Relaxed structures: Pnma SrHfO3(010) on Pnma CaZrO3(010)

1 cell of SrHfO3(010) on 1 of CaZrO3(010), with [001] along [001]; the film is strained by −0.2% and −3.3% in the plane and +1.3% along its normal. The learned potential PET-MAD placed the film on the substrate, for up to three pairs of terminations. DFT then relaxed up to 6 Å on each side of the interface, with the rest of the substrate held and the rest of the film rigid, and the same atoms of each slab alone.

The interface (10 Ca, 10 Hf, 60 O, 10 Sr and 10 Zr atoms), relaxed in r2SCAN+rVV10:
100
Lattice="5.572 0 0 0 5.7655 0 0 0 53.76" pbc="T T F"
O 3.847 1.101 7.457
O 4.512 3.982 7.455
Zr 5.446 0.007 7.88
Zr 2.91 2.891 7.88
O 1.19 1.575 8.236
O 1.596 4.459 8.236
Ca 2.647 0.253 9.675
Ca 0.138 3.135 9.676
O 3.409 2.646 9.792
O 4.949 5.529 9.792
O 1.104 1.714 11.315
O 1.682 4.597 11.315
Zr 2.782 2.864 11.799
Zr 0.004 5.747 11.8
O 3.882 1.151 12.244
O 4.475 4.034 12.244
O 0.597 0.239 13.789
Ca 5.497 2.581 13.789
O 2.189 3.122 13.789
Ca 2.861 5.464 13.789
O 3.882 1.151 15.335
O 4.475 4.034 15.335
Zr 0 0 15.789
Zr 2.786 2.883 15.789
O 1.096 1.732 16.243
O 1.69 4.615 16.243
Ca 2.711 0.302 17.788
O 3.383 2.644 17.788
Ca 0.075 3.185 17.788
O 4.975 5.527 17.788
O 1.096 1.732 19.334
O 1.69 4.615 19.334
Zr 0 0 19.788
Zr 2.786 2.883 19.788
O 3.882 1.151 20.242
O 4.475 4.034 20.242
O 0.61 0.246 21.783
Ca 5.492 2.582 21.784
O 2.175 3.129 21.782
Ca 2.864 5.465 21.784
O 3.886 1.154 23.319
O 4.47 4.036 23.319
Zr 2.777 2.878 23.773
Zr 0.007 5.761 23.773
O 1.088 1.738 24.244
O 1.696 4.62 24.244
Ca 2.723 0.285 25.8
O 3.366 2.647 25.768
Ca 0.06 3.168 25.799
O 4.989 5.529 25.767
O 1.125 1.697 27.368
O 1.657 4.58 27.369
Hf 5.551 0 27.744
Hf 2.802 2.883 27.743
O 3.905 1.167 28.1
O 4.449 4.049 28.1
O 0.372 0.083 29.807
Sr 5.52 2.66 29.829
O 2.41 2.965 29.807
Sr 2.833 5.544 29.828
O 3.926 1.176 31.591
O 4.427 4.059 31.59
Hf 2.779 2.862 31.868
Hf 0.001 5.745 31.869
O 1.137 1.67 32.159
O 1.643 4.554 32.158
Sr 2.74 0.173 33.931
O 3.131 2.775 33.931
Sr 0.041 3.055 33.931
O 5.222 5.658 33.931
O 1.153 1.669 35.713
O 1.629 4.554 35.714
Hf 2.784 2.879 35.994
Hf 5.569 5.761 35.995
O 3.938 1.203 36.274
O 4.416 4.084 36.277
O 0.344 0.098 38.059
Sr 5.526 2.7 38.059
O 2.436 2.982 38.059
Sr 2.826 5.585 38.059
O 3.94 1.204 39.842
O 4.417 4.083 39.842
Hf 2.784 2.879 40.122
Hf 5.569 5.76 40.123
O 1.156 1.667 40.408
O 1.63 4.555 40.403
Sr 2.75 0.185 42.17
O 3.115 2.781 42.178
Sr 0.033 3.067 42.17
O 5.24 5.66 42.179
O 1.08 1.742 44.024
O 1.702 4.627 44.024
Hf 2.794 2.868 44.283
Hf 5.559 5.749 44.284
O 3.857 1.124 44.488
O 4.496 4.007 44.49
Sr 0.065 2.656 46.201
Sr 2.72 5.537 46.201
O 0.284 0.139 46.309
O 2.496 3.022 46.308

The strained slab of Pnma SrHfO3(010) alone (10 Hf, 30 O and 10 Sr atoms), relaxed in r2SCAN+rVV10:
50
Lattice="5.572 0 0 0 5.7655 0 0 0 32" pbc="T T F"
O 1.202 1.599 6.602
O 1.579 4.483 6.609
Hf 2.718 2.842 6.928
Hf 0.062 5.725 6.928
O 4.054 1.306 7.136
O 4.297 4.189 7.134
Sr 5.493 2.714 8.79
Sr 2.859 5.596 8.791
O 0.361 0.046 8.886
O 2.419 2.926 8.886
O 3.928 1.177 10.655
O 4.424 4.059 10.653
Hf 2.785 2.869 10.957
Hf 5.566 5.752 10.957
O 1.146 1.659 11.239
O 1.633 4.542 11.238
Sr 2.739 0.167 13.003
O 3.13 2.769 13.002
Sr 0.04 3.049 13.002
O 5.221 5.652 13.003
O 1.152 1.663 14.785
O 1.628 4.548 14.786
Hf 2.783 2.873 15.065
Hf 5.568 5.755 15.066
O 3.937 1.197 15.346
O 4.415 4.078 15.349
O 0.343 0.091 17.131
Sr 5.525 2.694 17.13
O 2.435 2.976 17.13
Sr 2.825 5.579 17.13
O 3.939 1.198 18.913
O 4.416 4.077 18.913
Hf 2.783 2.873 19.194
Hf 5.569 5.754 19.195
O 1.155 1.661 19.48
O 1.629 4.549 19.474
Sr 2.749 0.179 21.241
O 3.114 2.775 21.25
Sr 0.032 3.061 21.242
O 5.24 5.654 21.25
O 1.079 1.736 23.096
O 1.701 4.621 23.095
Hf 2.793 2.862 23.354
Hf 5.558 5.743 23.355
O 3.856 1.118 23.559
O 4.495 4.001 23.561
Sr 0.064 2.65 25.273
Sr 2.719 5.531 25.272
O 0.283 0.133 25.381
O 2.495 3.016 25.38

The interface (10 Ca, 10 Hf, 60 O, 10 Sr and 10 Zr atoms), relaxed in r2SCAN+rVV10:
100
Lattice="5.572 0 0 0 5.7655 0 0 0 51.84" pbc="T T F"
O 3.321 2.58 6.53
O 5.037 5.459 6.531
Ca 2.929 0.346 6.709
Ca 5.432 3.229 6.71
O 1.741 4.645 8.048
O 1.045 1.763 8.05
Zr 0.021 0.01 8.466
Zr 2.767 2.892 8.466
O 3.823 1.065 8.889
O 4.538 3.946 8.886
O 0.596 0.247 10.508
Ca 5.514 2.579 10.514
O 2.19 3.131 10.508
Ca 2.843 5.461 10.514
O 3.882 1.151 12.038
O 4.475 4.034 12.038
Zr 0 0 12.492
Zr 2.786 2.883 12.492
O 1.096 1.732 12.947
O 1.69 4.615 12.947
Ca 2.711 0.302 14.492
O 3.383 2.644 14.492
Ca 0.075 3.185 14.492
O 4.975 5.527 14.492
O 1.096 1.732 16.038
O 1.69 4.615 16.038
Zr 0 0 16.492
Zr 2.786 2.883 16.492
O 3.882 1.151 16.946
O 4.475 4.034 16.946
O 0.597 0.239 18.491
Ca 5.497 2.581 18.491
O 2.189 3.122 18.491
Ca 2.861 5.464 18.491
O 3.884 1.145 20.029
O 4.474 4.028 20.029
Zr 2.782 2.874 20.486
Zr 0.004 5.757 20.486
O 1.091 1.73 20.953
O 1.695 4.612 20.953
Ca 2.723 0.286 22.507
O 3.377 2.632 22.476
Ca 0.062 3.169 22.506
O 4.98 5.514 22.476
O 1.103 1.716 24.076
O 1.682 4.599 24.077
Zr 2.804 2.88 24.47
Zr 5.553 5.763 24.47
O 3.878 1.135 24.835
O 4.478 4.018 24.836
O 0.38 0.084 26.555
Sr 5.519 2.648 26.582
O 2.405 2.966 26.555
Sr 2.837 5.531 26.581
O 3.93 1.173 28.334
O 4.426 4.055 28.333
Hf 2.78 2.855 28.617
Hf 0.003 5.738 28.618
O 1.14 1.663 28.911
O 1.644 4.546 28.911
Sr 2.742 0.166 30.685
O 3.137 2.769 30.677
Sr 0.042 3.048 30.685
O 5.219 5.649 30.678
O 1.155 1.651 32.457
O 1.63 4.536 32.459
Hf 2.785 2.86 32.738
Hf 5.571 5.742 32.739
O 3.939 1.184 33.018
O 4.417 4.065 33.022
O 0.346 0.079 34.803
Sr 5.528 2.682 34.803
O 2.438 2.963 34.803
Sr 2.828 5.567 34.803
O 3.941 1.185 36.586
O 4.418 4.065 36.586
Hf 2.785 2.86 36.866
Hf 5.571 5.742 36.867
O 1.632 4.536 37.147
O 1.158 1.649 37.152
Sr 2.741 0.154 38.931
O 3.133 2.757 38.931
Sr 0.043 3.036 38.931
O 5.224 5.639 38.931
O 1.155 1.651 40.713
O 1.63 4.536 40.714
Hf 2.789 2.863 40.983
Hf 5.566 5.745 40.985
O 3.926 1.169 41.278
O 4.43 4.05 41.281
O 0.351 0.05 43.051
O 2.436 2.928 43.051
Sr 5.499 2.709 43.152
Sr 2.859 5.591 43.152
O 4.04 1.285 44.815
O 4.321 4.167 44.816
Hf 2.722 2.838 45.014
Hf 0.064 5.722 45.014
O 1.185 1.615 45.316
O 1.604 4.499 45.306

The strained slab of Pnma SrHfO3(010) alone (10 Hf, 30 O and 10 Sr atoms), relaxed in r2SCAN+rVV10:
50
Lattice="5.572 0 0 0 5.7655 0 0 0 32" pbc="T T F"
O 0.271 0.108 6.616
O 2.507 2.99 6.616
Sr 0.062 2.638 6.736
Sr 2.717 5.521 6.737
O 3.853 1.1 8.446
O 4.496 3.984 8.444
Hf 2.794 2.847 8.646
Hf 5.556 5.729 8.647
O 1.08 1.721 8.895
O 1.698 4.603 8.894
O 3.109 2.773 10.741
O 5.242 5.653 10.741
Sr 2.747 0.164 10.758
Sr 0.033 3.046 10.758
O 1.152 1.65 12.523
O 1.628 4.536 12.524
Hf 2.783 2.86 12.804
Hf 5.568 5.742 12.805
O 3.937 1.184 13.084
O 4.415 4.065 13.087
O 0.343 0.079 14.869
Sr 5.525 2.681 14.869
O 2.436 2.963 14.868
Sr 2.825 5.566 14.869
O 3.939 1.185 16.651
O 4.416 4.064 16.652
Hf 2.783 2.86 16.932
Hf 5.569 5.741 16.933
O 1.155 1.648 17.218
O 1.629 4.536 17.213
Sr 2.739 0.154 18.997
O 3.13 2.756 18.997
Sr 0.041 3.036 18.996
O 5.221 5.639 18.997
O 1.152 1.65 20.779
O 1.628 4.536 20.78
Hf 2.786 2.862 21.049
Hf 5.563 5.745 21.05
O 3.924 1.169 21.344
O 4.428 4.05 21.347
O 0.349 0.05 23.117
O 2.433 2.927 23.116
Sr 5.496 2.709 23.218
Sr 2.856 5.591 23.218
O 4.037 1.285 24.881
O 4.319 4.167 24.881
Hf 2.72 2.837 25.079
Hf 0.061 5.722 25.08
O 1.183 1.615 25.382
O 1.602 4.499 25.371

The interface (10 Ca, 10 Hf, 60 O, 10 Sr and 10 Zr atoms), relaxed in r2SCAN+rVV10:
100
Lattice="5.572 0 0 0 5.7655 0 0 0 51.84" pbc="T T F"
O 3.321 2.58 6.542
O 5.037 5.459 6.542
Ca 2.929 0.346 6.721
Ca 5.432 3.229 6.722
O 1.045 1.763 8.062
O 1.741 4.645 8.059
Zr 0.021 0.01 8.477
Zr 2.767 2.892 8.477
O 3.823 1.065 8.9
O 4.538 3.946 8.898
O 0.596 0.247 10.52
Ca 5.514 2.579 10.525
O 2.19 3.131 10.519
Ca 2.843 5.461 10.526
O 3.882 1.151 12.05
O 4.475 4.034 12.05
Zr 0 0 12.504
Zr 2.786 2.883 12.504
O 1.096 1.732 12.958
O 1.69 4.615 12.958
Ca 2.711 0.302 14.503
O 3.383 2.644 14.503
Ca 0.075 3.185 14.503
O 4.975 5.527 14.503
O 1.096 1.732 16.049
O 1.69 4.615 16.049
Zr 0 0 16.503
Zr 2.786 2.883 16.503
O 3.882 1.151 16.957
O 4.475 4.034 16.957
O 0.597 0.239 18.503
Ca 5.497 2.581 18.503
O 2.189 3.122 18.503
Ca 2.861 5.464 18.503
O 3.884 1.151 20.042
O 4.474 4.034 20.042
Zr 2.782 2.881 20.493
Zr 0.003 5.764 20.493
O 1.09 1.738 20.927
O 1.696 4.621 20.927
Ca 2.703 0.306 22.502
O 3.393 2.625 22.51
Ca 0.081 3.189 22.502
O 4.964 5.508 22.509
O 1.151 1.607 23.879
O 1.634 4.49 23.879
Zr 0.003 0.085 24.449
Zr 2.78 2.968 24.449
O 3.687 0.931 24.855
O 4.668 3.815 24.855
O 1.807 2.642 26.37
O 0.977 5.524 26.37
Hf 2.81 0.695 26.773
Hf 5.544 3.577 26.773
O 4.376 2.048 27.248
O 3.978 4.931 27.247
Sr 5.502 0.538 28.833
O 2.367 0.876 28.791
Sr 2.852 3.422 28.833
O 0.414 3.759 28.792
O 4.411 1.974 30.58
O 3.942 4.857 30.58
Hf 2.775 0.76 30.862
Hf 0.005 3.643 30.863
O 1.634 2.444 31.162
O 1.147 5.327 31.161
O 3.131 0.674 32.921
Sr 0.041 0.954 32.92
O 5.222 3.557 32.921
Sr 2.74 3.838 32.921
O 1.629 2.454 34.704
O 1.153 5.334 34.703
Hf 2.784 0.778 34.983
Hf 5.569 3.66 34.984
O 4.416 1.983 35.267
O 3.938 4.868 35.264
Sr 5.526 0.599 37.048
O 2.436 0.881 37.048
Sr 2.826 3.484 37.049
O 0.344 3.762 37.049
O 4.417 1.983 38.832
O 3.94 4.868 38.831
Hf 2.784 0.778 39.112
Hf 5.57 3.659 39.113
O 1.63 2.454 39.392
O 1.156 5.332 39.398
O 3.115 0.68 41.168
Sr 0.033 0.966 41.16
O 5.24 3.56 41.169
Sr 2.75 3.85 41.159
O 1.702 2.526 43.013
O 1.08 5.407 43.014
Hf 2.794 0.767 43.272
Hf 5.559 3.649 43.273
O 4.496 1.906 43.479
O 3.857 4.789 43.477
Sr 0.065 0.555 45.191
Sr 2.72 3.436 45.19
O 2.496 0.921 45.298
O 0.284 3.803 45.299
